Relaxed point defects in GaAl31Sb38 (R3)

Each is one defect in a periodic cell, named by the atoms that it adds and removes. Nearby atoms may have rearranged, and its site needn't be the most stable one. Unless it was free, the lattice is the bulk crystal's, which may come from another functional.

One Ga vacancy (Al31Sb38, charge -3), relaxed in r2SCAN+rVV10:
69
Lattice="-7.5427 4.3548 10.5784 -7.5427 -4.3548 -10.5784 0 -8.7095 10.5784" pbc="T T T"
Sb -8.799 -6.536 -4.368
Sb -5.035 -4.357 -4.368
Sb -8.803 -2.184 -4.371
Al -6.26 -6.564 -3.4
Al -10.099 -4.359 -3.405
Al -6.272 -2.136 -3.406
Sb -6.449 -6.271 -0.773
Sb -9.745 -4.35 -0.779
Sb -6.448 -2.459 -0.781
Al -7.358 -8.701 -0.172
Al -11.402 -2.345 -0.169
Al -3.884 -2.023 -0.169
Al -3.898 -6.526 -0.09
Al -11.243 -6.425 -0.095
Al -7.492 -0.116 -0.096
Sb -7.543 -4.361 2.324
Sb -7.542 -8.596 2.565
Sb -11.298 -6.505 2.61
Sb -3.805 -6.525 2.613
Sb -11.218 -2.246 2.565
Sb -3.871 -2.235 2.57
Sb -7.527 -0.04 2.608
Sb -8.623 -11.144 3.342
Sb -12.885 -0.028 3.348
Sb -1.112 -1.889 3.353
Al -5.036 -8.707 3.548
Al -8.768 -6.377 3.528
Al -5.176 -4.39 3.526
Al -8.685 -2.287 3.526
Al -5.019 -0.005 3.55
Al -12.567 -4.342 3.553
Sb -12.614 -8.71 6.24
Sb -4.993 -8.714 6.21
Sb -1.24 -6.571 6.242
Sb -8.806 -6.534 6.188
Sb -12.589 -4.387 6.213
Sb -5.03 -4.363 6.186
Sb -8.798 -2.177 6.186
Sb -5.049 0.034 6.211
Sb -8.782 2.206 6.241
Al -10.086 -8.691 7.083
Al -6.287 -6.537 7.08
Al -2.517 -4.389 7.084
Al -10.059 -4.349 7.084
Al -6.28 -2.173 7.078
Al -10.029 0.015 7.085
Al -2.511 -8.705 7.268
Al -13.825 -6.532 7.268
Al -6.293 2.182 7.27
Sb -10.08 -8.774 9.745
Sb -6.289 -6.551 9.739
Sb -10.069 -4.357 9.743
Sb -2.465 -4.348 9.743
Sb -6.276 -2.163 9.736
Sb -10.105 0.035 9.746
Sb -2.215 -8.736 9.906
Sb -13.997 -6.797 9.901
Sb -6.433 2.453 9.907
Al -11.426 -6.551 10.467
Al -3.704 -6.622 10.462
Al -7.509 0.108 10.468
Al -7.538 -4.347 10.57
Sb -11.247 -6.505 13.179
Sb -3.84 -6.494 13.173
Sb -7.545 -4.36 13.243
Sb -7.548 -0.085 13.178
Al -8.739 -6.578 14.162
Al -5.022 -4.284 14.161
Al -8.859 -2.203 14.162

One Al vacancy (Al30GaSb38, charge +1), loosely relaxed in r2SCAN+rVV10:
69
Lattice="-7.5427 4.3548 10.5784 -7.5427 -4.3548 -10.5784 0 -8.7095 10.5784" pbc="T T T"
Sb -8.792 -6.557 -4.407
Sb -4.948 -4.366 -4.386
Sb -8.821 -2.155 -4.407
Al -6.254 -6.549 -3.533
Al -10.085 -4.361 -3.542
Al -6.293 -2.2 -3.534
Sb -6.296 -6.515 -0.866
Sb -10.065 -4.302 -0.874
Sb -6.288 -2.179 -0.874
Al -3.675 -2.087 -0.303
Al -11.485 -2.166 -0.064
Al -7.399 -8.804 -0.012
Al -11.311 -6.489 0.006
Al -3.776 -6.478 -0.007
Ga -7.562 -4.371 0.002
Sb -3.732 -2.144 2.45
Sb -7.501 -4.376 2.639
Sb -11.255 -2.253 2.626
Sb -7.476 -0.034 2.631
Sb -7.41 -8.647 2.721
Sb -11.306 -6.53 2.665
Sb -3.728 -6.536 2.673
Sb -8.565 -11.195 3.33
Sb -0.993 -1.919 3.329
Sb -12.893 -0.008 3.356
Al -4.968 -4.336 3.503
Al -8.734 -2.19 3.542
Al -4.959 0.006 3.52
Al -8.805 -6.516 3.568
Al -12.578 -4.377 3.605
Al -4.858 -8.729 3.699
Sb -12.616 -8.779 6.227
Sb -8.849 -6.513 6.21
Sb -4.992 -4.331 6.173
Sb -8.775 -2.22 6.183
Sb -5.053 0.043 6.188
Sb -12.633 -4.446 6.257
Sb -8.856 2.379 6.295
Sb -4.999 -8.652 6.449
Sb -1.32 -6.697 6.477
Al -9.89 0.059 6.956
Al -10.117 -8.68 7.081
Al -6.355 -6.446 7.095
Al -2.487 -4.393 7.101
Al -10.101 -4.34 7.099
Al -6.259 -2.166 7.058
Al -13.842 -6.63 7.307
Al -6.377 2.154 7.253
Sb -2.884 -8.508 8.515
Sb -10 0.008 9.637
Sb -10.102 -8.713 9.746
Sb -6.283 -2.165 9.725
Sb -6.368 -6.445 9.751
Sb -10.111 -4.339 9.754
Sb -2.428 -4.269 9.763
Sb -6.507 2.459 9.926
Sb -14.026 -6.849 9.95
Al -3.759 -6.517 10.27
Al -7.57 -8.687 10.55
Al -11.466 -6.525 10.553
Al -7.61 -4.275 10.636
Al -7.472 0.074 10.552
Sb -3.756 -6.551 13.034
Sb -11.174 -6.531 13.246
Sb -7.531 -4.403 13.29
Sb -7.558 -0.181 13.278
Al -4.993 -4.367 14.127
Al -8.682 -6.622 14.262
Al -8.846 -2.329 14.334

One Al vacancy (Al30GaSb38, charge +3), loosely relaxed in r2SCAN+rVV10:
69
Lattice="-7.5427 4.3548 10.5784 -7.5427 -4.3548 -10.5784 0 -8.7095 10.5784" pbc="T T T"
Sb -8.791 -6.558 -4.405
Sb -5 -4.379 -4.397
Sb -8.802 -2.153 -4.409
Al -6.27 -2.188 -3.558
Al -6.261 -6.565 -3.522
Al -10.059 -4.354 -3.538
Sb -6.285 -6.511 -0.866
Sb -10.061 -4.314 -0.876
Sb -6.34 -2.173 -0.891
Al -7.358 -8.806 -0.033
Al -11.288 -6.515 -0.008
Ga -7.576 -4.379 0.008
Al -11.465 -2.176 -0.049
Al -3.956 -2.545 0.114
Al -7.579 0.002 0.057
Sb -7.507 -8.614 2.646
Sb -3.754 -6.533 2.641
Sb -7.528 -4.339 2.647
Sb -11.251 -2.245 2.636
Sb -11.308 -6.507 2.655
Sb -3.783 -2.16 2.71
Sb -7.524 0.014 2.709
Sb -8.538 -11.185 3.33
Sb -0.994 -1.87 3.34
Sb -12.906 -0.019 3.347
Al -4.971 -8.73 3.503
Al -8.822 -6.478 3.58
Al -12.57 -4.358 3.613
Al -5.028 -4.396 3.565
Al -8.757 -2.164 3.588
Al -5.036 0.044 3.617
Sb -5.023 -8.703 6.17
Sb -8.804 -6.515 6.22
Sb -5.04 -4.333 6.207
Sb -8.78 -2.188 6.226
Sb -12.601 -8.704 6.293
Sb -1.2 -6.568 6.253
Sb -12.596 -4.428 6.262
Sb -5.058 0.067 6.265
Sb -8.729 2.188 6.266
Al -6.287 -6.505 7.048
Al -2.531 -4.396 7.03
Al -10.02 0.009 7.046
Al -10.075 -8.673 7.08
Al -10.071 -4.341 7.11
Al -6.27 -2.144 7.1
Al -13.807 -6.564 7.354
Al -6.253 2.225 7.361
Sb -2.507 -8.711 7.583
Sb -10.075 -8.746 9.737
Sb -6.314 -6.554 9.706
Sb -2.36 -4.287 9.686
Sb -6.27 -2.192 9.746
Sb -9.956 -0.031 9.705
Sb -10.099 -4.406 9.754
Sb -14.068 -6.877 9.969
Sb -6.498 2.493 9.988
Al -11.481 -6.584 10.496
Al -7.573 -4.339 10.591
Al -11.303 -2.185 10.562
Al -7.395 0.088 10.567
Al -3.938 -6.097 10.692
Sb -11.237 -6.538 13.181
Sb -7.504 -4.373 13.243
Sb -3.77 -6.49 13.294
Sb -7.533 -0.107 13.25
Al -8.761 -6.507 14.176
Al -5.023 -4.268 14.227
Al -8.825 -2.258 14.166

One Al vacancy (Al30GaSb38, charge -1), relaxed in r2SCAN+rVV10:
69
Lattice="-7.5427 4.3548 10.5784 -7.5427 -4.3548 -10.5784 0 -8.7095 10.5784" pbc="T T T"
Sb -8.791 -6.547 -4.418
Sb -4.95 -4.36 -4.374
Sb -8.809 -2.13 -4.383
Al -10.07 -4.351 -3.556
Al -6.252 -6.544 -3.54
Al -6.275 -2.182 -3.496
Sb -6.322 -6.52 -0.864
Sb -10.111 -4.355 -0.887
Sb -6.373 -2.242 -0.844
Al -3.776 -2.038 -0.213
Al -11.509 -2.185 -0.091
Al -7.432 -8.797 -0.015
Al -3.791 -6.497 0.003
Ga -7.626 -4.387 0.013
Sb -3.773 -2.177 2.518
Sb -11.29 -6.527 2.635
Sb -11.233 -2.233 2.603
Sb -7.465 -0.021 2.616
Sb -7.36 -8.636 2.737
Sb -3.697 -6.547 2.683
Sb -7.518 -4.382 2.657
Sb -1.015 -1.867 3.313
Sb -8.565 -11.164 3.354
Sb -12.879 0.004 3.365
Al -4.977 -4.373 3.53
Al -8.72 -2.168 3.548
Al -4.956 0.01 3.538
Al -8.797 -6.529 3.585
Al -12.55 -4.35 3.577
Al -4.804 -8.721 3.805
Sb -12.629 -8.71 6.215
Sb -8.799 -6.519 6.23
Sb -12.598 -4.424 6.232
Sb -4.969 -4.355 6.194
Sb -8.768 -2.194 6.194
Sb -5.051 0.052 6.196
Sb -1.342 -6.731 6.282
Sb -8.872 2.374 6.264
Sb -4.839 -8.705 6.586
Al -2.412 -4.459 7.028
Al -6.241 -2.18 7.049
Al -9.9 0.08 7.007
Al -10.131 -8.657 7.079
Al -6.277 -6.505 7.116
Al -10.073 -4.332 7.086
Al -13.945 -6.55 7.22
Al -6.383 2.198 7.182
Sb -2.772 -8.71 8.837
Sb -10.132 -8.72 9.744
Sb -10.129 -4.361 9.741
Sb -2.46 -4.373 9.723
Sb -6.314 -2.179 9.71
Sb -10.076 0.024 9.687
Sb -6.357 -6.47 9.764
Sb -6.514 2.47 9.841
Sb -14.073 -6.822 9.894
Al -3.754 -6.656 10.36
Al -7.589 -8.707 10.538
Al -11.518 -6.525 10.531
Al -3.783 -2.215 10.542
Al -7.494 0.114 10.457
Al -7.618 -4.306 10.624
Sb -3.769 -6.519 13.095
Sb -7.492 -0.075 13.147
Sb -11.177 -6.512 13.233
Sb -7.546 -4.354 13.268
Al -5.018 -4.33 14.133
Al -8.668 -6.599 14.251
Al -8.743 -2.149 14.262

One Al vacancy (Al30GaSb38, charge -3), relaxed in r2SCAN+rVV10:
69
Lattice="-7.5427 4.3548 10.5784 -7.5427 -4.3548 -10.5784 0 -8.7095 10.5784" pbc="T T T"
Sb -8.854 -6.538 -4.417
Sb -5.012 -4.351 -4.428
Sb -8.849 -2.18 -4.425
Al -6.307 -6.535 -3.56
Al -10.235 -4.353 -3.584
Al -6.313 -2.154 -3.55
Sb -6.305 -6.505 -0.886
Sb -10.045 -4.355 -0.906
Sb -6.294 -2.156 -0.879
Al -7.475 -8.784 -0.099
Al -11.455 -2.21 -0.089
Ga -7.548 -4.312 -0.016
Al -3.755 -2.068 0.06
Al -7.607 0.001 0.074
Sb -7.511 -8.626 2.6
Sb -11.33 -6.554 2.647
Sb -3.759 -6.531 2.637
Sb -7.527 -4.327 2.641
Sb -11.223 -2.227 2.607
Sb -3.968 -1.938 2.742
Sb -7.203 -0.009 2.694
Sb -8.718 -11.135 3.287
Sb -1.16 -1.924 3.301
Sb -12.935 -0.018 3.289
Al -4.996 -8.72 3.543
Al -8.819 -6.482 3.526
Al -12.562 -4.357 3.547
Al -4.96 -4.283 3.476
Al -8.682 -2.039 3.497
Sb -5.1 0.072 5.933
Sb -12.653 -8.743 6.214
Sb -4.991 -8.704 6.206
Sb -1.254 -6.585 6.242
Sb -8.807 -6.526 6.184
Sb -12.596 -4.395 6.211
Sb -5.06 -4.335 6.155
Sb -8.755 -2.169 6.17
Sb -8.738 2.205 6.227
Al -10.13 -8.684 7.036
Al -10.053 -4.318 7.049
Al -6.201 -2.053 7.044
Al -6.281 -6.517 7.072
Al -2.55 -4.402 7.052
Al -9.994 0.026 7.051
Al -13.834 -6.56 7.246
Al -2.503 -8.741 7.264
Al -6.228 2.077 7.283
Sb -10.102 -8.733 9.702
Sb -6.284 -6.562 9.728
Sb -10.054 -4.362 9.71
Sb -2.514 -4.398 9.719
Sb -6.285 -2.184 9.71
Sb -10.071 0.049 9.723
Sb -2.268 -8.72 9.898
Sb -13.991 -6.794 9.888
Sb -6.471 2.461 9.922
Al -11.434 -6.521 10.493
Al -11.302 -2.153 10.542
Al -7.474 0.088 10.5
Al -3.739 -6.633 10.639
Al -7.527 -4.366 10.583
Al -3.754 -2.19 10.552
Sb -11.214 -6.516 13.195
Sb -7.531 -4.409 13.25
Sb -7.531 -0.109 13.193
Sb -3.975 -6.781 13.313
Al -8.67 -6.678 14.134
Al -4.975 -4.438 14.112
Al -8.803 -2.244 14.161

One Al vacancy (Al30GaSb38, charge +2, atomic moments summing to 0.3 μB), loosely relaxed in r2SCAN+rVV10:
69
Lattice="-7.5427 4.3548 10.5784 -7.5427 -4.3548 -10.5784 0 -8.7095 10.5784" pbc="T T T"
Sb -8.804 -6.554 -4.382
Sb -5.002 -4.366 -4.389
Sb -8.813 -2.148 -4.39
Al -6.269 -6.553 -3.519
Al -10.067 -4.35 -3.515
Al -6.282 -2.178 -3.531
Sb -6.305 -6.512 -0.858
Sb -10.041 -4.356 -0.852
Sb -6.313 -2.152 -0.867
Al -11.465 -2.203 -0.051
Al -7.426 -8.809 -0.048
Al -3.775 -6.478 -0.011
Ga -7.543 -4.358 0.03
Al -3.809 -2.083 -0.008
Sb -7.506 -8.627 2.648
Sb -3.762 -6.527 2.648
Sb -11.251 -2.248 2.638
Sb -11.309 -6.521 2.657
Sb -7.53 -4.337 2.668
Sb -3.795 -2.137 2.663
Sb -7.501 0.009 2.683
Sb -8.569 -11.186 3.353
Sb -1.023 -1.879 3.363
Sb -12.905 -0.016 3.351
Al -4.971 -8.723 3.532
Al -5.016 -4.369 3.547
Al -8.822 -6.489 3.584
Al -12.577 -4.365 3.6
Al -8.755 -2.146 3.591
Al -5.008 0.052 3.631
Sb -5.027 -8.689 6.207
Sb -8.811 -6.508 6.227
Sb -5.025 -4.335 6.197
Sb -8.787 -2.179 6.236
Sb -12.603 -8.716 6.257
Sb -1.205 -6.55 6.256
Sb -12.605 -4.42 6.253
Sb -5.065 0.058 6.279
Sb -8.726 2.175 6.258
Al -10.091 -8.665 7.088
Al -6.299 -6.492 7.085
Al -2.526 -4.391 7.084
Al -10.08 -4.334 7.115
Al -6.27 -2.161 7.105
Al -10.017 0.017 7.083
Al -13.805 -6.572 7.328
Al -6.258 2.223 7.351
Sb -2.5 -8.708 7.635
Sb -10.107 -8.739 9.745
Sb -6.275 -6.545 9.736
Sb -2.447 -4.433 9.738
Sb -10.037 0.104 9.739
Sb -10.098 -4.354 9.762
Sb -6.283 -2.18 9.752
Sb -14.05 -6.853 9.951
Sb -6.495 2.486 9.981
Al -3.725 -6.684 10.515
Al -11.476 -6.548 10.511
Al -7.455 0.093 10.54
Al -7.597 -8.686 10.59
Al -7.554 -4.349 10.592
Al -3.749 -2.234 10.573
Sb -11.235 -6.528 13.199
Sb -3.776 -6.519 13.204
Sb -7.513 -4.375 13.245
Sb -7.543 -0.105 13.237
Al -8.747 -6.527 14.173
Al -5.011 -4.311 14.179
Al -8.828 -2.255 14.169

One Al vacancy (Al30GaSb38, charge -2, atomic moments summing to 0.5 μB), relaxed in r2SCAN+rVV10:
69
Lattice="-7.5427 4.3548 10.5784 -7.5427 -4.3548 -10.5784 0 -8.7095 10.5784" pbc="T T T"
Sb -8.84 -6.574 -4.391
Sb -5.018 -4.35 -4.428
Sb -8.822 -2.156 -4.416
Al -10.147 -4.35 -3.59
Al -6.293 -6.539 -3.545
Al -6.292 -2.149 -3.532
Sb -6.311 -6.51 -0.875
Sb -10.058 -4.351 -0.906
Sb -6.289 -2.157 -0.86
Al -7.475 -8.793 -0.088
Al -11.449 -2.189 -0.093
Ga -7.552 -4.316 -0.018
Al -3.753 -2.09 0.084
Al -7.596 0 0.089
Sb -7.506 -8.621 2.609
Sb -11.33 -6.544 2.634
Sb -3.759 -6.539 2.631
Sb -7.53 -4.323 2.636
Sb -11.235 -2.219 2.599
Sb -7.217 0.009 2.722
Sb -3.964 -1.946 2.778
Sb -8.7 -11.128 3.303
Sb -1.161 -1.932 3.335
Sb -12.932 -0.007 3.293
Al -8.82 -6.48 3.522
Al -12.566 -4.354 3.54
Al -4.961 -4.302 3.466
Al -8.694 -2.039 3.476
Al -4.995 -8.717 3.556
Sb -5.067 0.074 6.015
Sb -5.053 -4.363 6.143
Sb -8.787 -2.169 6.146
Sb -12.636 -8.685 6.194
Sb -4.977 -8.702 6.221
Sb -1.251 -6.582 6.24
Sb -8.804 -6.526 6.181
Sb -12.592 -4.389 6.201
Sb -8.782 2.218 6.194
Al -10.123 -8.675 7.044
Al -10.057 -4.329 7.046
Al -6.24 -2.112 6.988
Al -10.005 0.028 7.046
Al -6.284 -6.53 7.081
Al -2.558 -4.426 7.085
Al -13.841 -6.533 7.248
Al -6.274 2.166 7.174
Al -2.494 -8.728 7.283
Sb -10.093 -8.72 9.708
Sb -6.273 -6.569 9.74
Sb -10.053 -4.367 9.703
Sb -6.277 -2.176 9.666
Sb -10.085 0.04 9.72
Sb -2.523 -4.424 9.758
Sb -6.457 2.404 9.82
Sb -2.245 -8.746 9.933
Sb -13.999 -6.799 9.881
Al -11.443 -6.519 10.486
Al -11.308 -2.168 10.54
Al -3.757 -2.197 10.543
Al -7.495 0.068 10.484
Al -7.522 -4.363 10.562
Al -3.741 -6.67 10.681
Sb -11.228 -6.504 13.182
Sb -7.53 -4.387 13.231
Sb -7.532 -0.101 13.186
Sb -3.971 -6.786 13.387
Al -8.692 -6.652 14.103
Al -4.98 -4.417 14.102
Al -8.809 -2.236 14.156

One Sb vacancy (Al31GaSb37, charge +1), relaxed in r2SCAN+rVV10:
69
Lattice="-7.5427 4.3548 10.5784 -7.5427 -4.3548 -10.5784 0 -8.7095 10.5784" pbc="T T T"
Sb -8.836 -2.062 -4.477
Sb -8.853 -6.514 -4.424
Sb -4.989 -4.363 -4.419
Al -10.078 -4.286 -3.552
Al -6.312 -6.513 -3.534
Al -6.335 -2.221 -3.511
Sb -6.314 -6.535 -0.861
Sb -10.039 -4.334 -0.88
Sb -6.332 -2.258 -0.821
Al -11.384 -2.096 -0.249
Al -7.481 -8.791 -0.05
Al -3.755 -2.068 -0.102
Al -7.612 -0.038 -0.071
Al -11.24 -6.533 0.037
Al -3.78 -6.499 -0.02
Ga -7.591 -4.426 0.117
Sb -11.234 -2.189 2.493
Sb -3.875 -2.234 2.589
Sb -7.53 -0.05 2.602
Sb -7.608 -8.635 2.686
Sb -3.783 -6.583 2.652
Sb -11.269 -6.537 2.729
Sb -7.676 -4.6 2.835
Sb -8.61 -11.245 3.279
Sb -1.108 -1.89 3.307
Sb -12.93 -0.022 3.312
Al -5.048 -8.777 3.511
Al -5.095 -4.425 3.51
Al -12.559 -4.32 3.471
Al -8.752 -2.234 3.508
Al -5.018 0.009 3.528
Al -8.962 -6.775 4.171
Sb -12.654 -4.381 6.149
Sb -4.974 -8.807 6.188
Sb -12.522 -8.64 6.218
Sb -1.239 -6.571 6.23
Sb -5.045 -4.321 6.16
Sb -8.725 -2.14 6.164
Sb -5.058 0.061 6.194
Sb -8.71 2.227 6.227
Al -9.865 -8.284 6.593
Al -6.001 -6.579 7.129
Al -2.517 -4.402 7.066
Al -6.232 -2.141 7.13
Al -9.989 0.054 7.065
Al -10.288 -3.972 7.191
Al -2.47 -8.716 7.263
Al -13.841 -6.544 7.272
Al -6.217 2.244 7.264
Sb -10.018 -8.619 9.38
Sb -6.314 -6.555 9.723
Sb -2.499 -4.375 9.723
Sb -10.046 0.026 9.72
Sb -10.051 -4.382 9.753
Sb -6.235 -2.144 9.777
Sb -2.204 -8.732 9.896
Sb -14.012 -6.804 9.913
Sb -6.434 2.499 9.89
Al -11.438 -6.572 10.426
Al -3.707 -6.65 10.479
Al -7.461 0.135 10.483
Al -7.51 -4.322 10.561
Sb -11.243 -6.554 13.138
Sb -3.844 -6.488 13.176
Sb -7.578 -4.4 13.213
Sb -7.553 -0.093 13.17
Al -8.76 -6.598 14.16
Al -5.089 -4.298 14.156
Al -8.824 -2.23 14.158

One Sb vacancy (Al31GaSb37, charge -1), relaxed in r2SCAN+rVV10:
69
Lattice="-7.5427 4.3548 10.5784 -7.5427 -4.3548 -10.5784 0 -8.7095 10.5784" pbc="T T T"
Sb -5.029 -4.277 -4.798
Sb -8.785 -6.556 -4.396
Sb -8.776 -2.149 -4.379
Al -6.188 -6.429 -3.669
Al -6.193 -2.24 -3.553
Al -10.055 -4.351 -3.535
Sb -6.262 -6.519 -0.979
Sb -10.018 -4.359 -0.866
Sb -6.254 -2.192 -0.87
Al -7.473 -8.795 -0.098
Al -3.691 -2.074 -0.078
Ga -7.504 -4.381 -0.023
Al -7.555 -0.024 0.012
Al -11.392 -2.255 0.075
Sb -7.476 -8.652 2.614
Sb -3.779 -6.561 2.632
Sb -11.314 -6.516 2.626
Sb -7.541 -4.358 2.631
Sb -3.782 -2.201 2.622
Sb -11.452 -1.906 2.729
Sb -7.54 -0.044 2.687
Sb -8.603 -11.195 3.344
Sb -1.02 -1.87 3.339
Al -8.816 -6.521 3.536
Al -5.037 -4.4 3.543
Al -12.473 -4.245 3.453
Al -8.929 -2.216 3.484
Al -4.938 -8.799 3.573
Al -5.023 0.003 3.569
Sb -12.57 -4.35 6.141
Sb -12.608 -8.718 6.22
Sb -4.98 -8.699 6.246
Sb -1.248 -6.577 6.205
Sb -8.802 -6.535 6.2
Sb -5.039 -4.355 6.197
Sb -8.82 -2.186 6.174
Sb -5.043 0.032 6.23
Sb -8.768 2.179 6.245
Al -2.513 -4.405 7.05
Al -10.161 0.012 6.967
Al -10.098 -8.686 7.087
Al -13.823 -6.515 7.128
Al -6.285 -6.545 7.084
Al -10.077 -4.36 7.084
Al -6.308 -2.167 7.061
Al -2.482 -8.731 7.255
Al -6.289 2.182 7.267
Sb -6.287 -6.541 9.743
Sb -2.498 -4.383 9.712
Sb -6.307 -2.157 9.724
Sb -10.065 0.017 9.658
Sb -10.08 -8.773 9.755
Sb -13.929 -6.74 9.759
Sb -10.113 -4.43 9.763
Sb -2.149 -8.682 9.907
Sb -6.374 2.461 9.904
Al -3.723 -6.644 10.501
Al -11.311 -2.18 10.543
Al -3.756 -2.194 10.538
Al -7.507 0.129 10.475
Al -7.57 -4.357 10.585
Al -11.423 -6.639 10.686
Sb -3.826 -6.492 13.201
Sb -7.556 -4.376 13.243
Sb -7.503 -0.078 13.169
Sb -11.392 -6.728 13.376
Al -8.822 -2.202 14.132
Al -8.848 -6.566 14.155
Al -5.043 -4.301 14.152

One Sb vacancy (Al31GaSb37, charge -3), relaxed in r2SCAN+rVV10:
69
Lattice="-7.5427 4.3548 10.5784 -7.5427 -4.3548 -10.5784 0 -8.7095 10.5784" pbc="T T T"
Sb -5.073 -4.357 -4.762
Sb -8.769 -6.565 -4.379
Sb -8.778 -2.147 -4.375
Al -6.169 -6.427 -3.551
Al -6.184 -2.284 -3.553
Al -10.053 -4.357 -3.543
Sb -6.28 -6.541 -0.877
Sb -10.025 -4.343 -0.874
Sb -6.293 -2.18 -0.879
Al -7.434 -8.816 -0.08
Al -3.728 -2.075 -0.089
Al -11.276 -6.545 -0.035
Ga -7.512 -4.362 -0.017
Al -11.405 -2.217 0.049
Al -7.581 -0.009 -0.003
Sb -7.467 -8.658 2.622
Sb -3.766 -6.565 2.648
Sb -11.306 -6.52 2.637
Sb -7.539 -4.341 2.637
Sb -3.789 -2.2 2.622
Sb -11.447 -1.963 2.688
Sb -7.555 -0.004 2.665
Sb -8.589 -11.205 3.348
Sb -1.009 -1.882 3.346
Al -4.894 -8.838 3.517
Al -8.8 -6.52 3.534
Al -5.026 -4.399 3.538
Al -12.47 -4.247 3.499
Al -8.925 -2.184 3.47
Al -5.032 0.01 3.549
Sb -12.621 -8.703 6.241
Sb -4.983 -8.737 6.202
Sb -1.223 -6.587 6.24
Sb -8.805 -6.523 6.193
Sb -12.587 -4.367 6.18
Sb -5.039 -4.367 6.192
Sb -8.819 -2.152 6.151
Sb -5.043 0.038 6.207
Sb -8.799 2.175 6.203
Al -6.304 -2.163 7.044
Al -10.203 0.024 6.979
Al -10.098 -8.678 7.088
Al -6.277 -6.574 7.06
Al -2.508 -4.408 7.054
Al -10.067 -4.318 7.059
Al -2.499 -8.738 7.242
Al -6.32 2.184 7.245
Al -13.805 -6.497 7.257
Sb -10.104 -8.726 9.743
Sb -6.282 -6.543 9.725
Sb -10.054 -4.372 9.716
Sb -2.476 -4.388 9.719
Sb -6.271 -2.168 9.706
Sb -10.061 0.022 9.664
Sb -2.194 -8.725 9.889
Sb -13.938 -6.798 9.878
Sb -6.402 2.419 9.88
Al -3.715 -6.65 10.492
Al -7.49 0.105 10.478
Al -11.4 -6.498 10.637
Al -7.534 -4.338 10.572
Al -11.288 -2.157 10.555
Sb -3.818 -6.486 13.199
Sb -7.539 -4.38 13.238
Sb -7.497 -0.102 13.182
Sb -11.435 -6.775 13.277
Al -8.926 -6.526 14.098
Al -5.038 -4.295 14.168
Al -8.805 -2.209 14.161

One Sb vacancy (Al31GaSb37, charge -2, atomic moments summing to 0.5 μB), relaxed in r2SCAN+rVV10:
69
Lattice="-7.5427 4.3548 10.5784 -7.5427 -4.3548 -10.5784 0 -8.7095 10.5784" pbc="T T T"
Sb -5.048 -4.305 -4.779
Sb -8.778 -6.56 -4.393
Sb -8.777 -2.147 -4.373
Al -6.179 -6.425 -3.622
Al -10.054 -4.354 -3.54
Al -6.189 -2.256 -3.547
Sb -6.267 -6.529 -0.939
Sb -10.019 -4.355 -0.872
Sb -6.277 -2.19 -0.87
Al -7.454 -8.801 -0.094
Al -3.711 -2.076 -0.085
Ga -7.508 -4.377 -0.02
Al -7.566 -0.018 0.009
Al -11.397 -2.24 0.059
Sb -7.474 -8.654 2.615
Sb -3.777 -6.563 2.639
Sb -11.313 -6.516 2.629
Sb -7.541 -4.355 2.633
Sb -3.787 -2.203 2.62
Sb -11.447 -1.933 2.703
Sb -7.546 -0.029 2.68
Sb -8.6 -11.193 3.349
Sb -1.017 -1.876 3.338
Al -8.812 -6.522 3.536
Al -5.034 -4.399 3.543
Al -12.473 -4.242 3.472
Al -8.926 -2.205 3.479
Al -4.923 -8.814 3.553
Al -5.026 0.005 3.562
Sb -12.615 -8.709 6.229
Sb -4.979 -8.717 6.229
Sb -1.236 -6.58 6.22
Sb -8.802 -6.528 6.197
Sb -12.576 -4.356 6.155
Sb -5.038 -4.361 6.197
Sb -8.821 -2.169 6.165
Sb -5.043 0.034 6.22
Sb -8.783 2.179 6.228
Al -10.179 0.02 6.976
Al -10.098 -8.679 7.086
Al -6.28 -6.558 7.076
Al -2.509 -4.405 7.053
Al -10.071 -4.339 7.075
Al -6.306 -2.165 7.055
Al -13.814 -6.501 7.187
Al -2.487 -8.731 7.252
Al -6.302 2.185 7.255
Sb -10.089 -8.757 9.747
Sb -6.285 -6.544 9.737
Sb -10.086 -4.406 9.744
Sb -2.49 -4.386 9.716
Sb -6.291 -2.165 9.717
Sb -10.063 0.017 9.663
Sb -13.932 -6.764 9.814
Sb -2.172 -8.708 9.902
Sb -6.388 2.437 9.89
Al -3.718 -6.65 10.497
Al -11.299 -2.17 10.548
Al -3.746 -2.193 10.539
Al -7.498 0.117 10.476
Al -7.554 -4.35 10.579
Al -11.409 -6.58 10.658
Sb -3.824 -6.49 13.199
Sb -7.549 -4.379 13.241
Sb -7.503 -0.091 13.173
Sb -11.406 -6.741 13.33
Al -8.879 -6.55 14.133
Al -8.816 -2.206 14.144
Al -5.041 -4.297 14.159
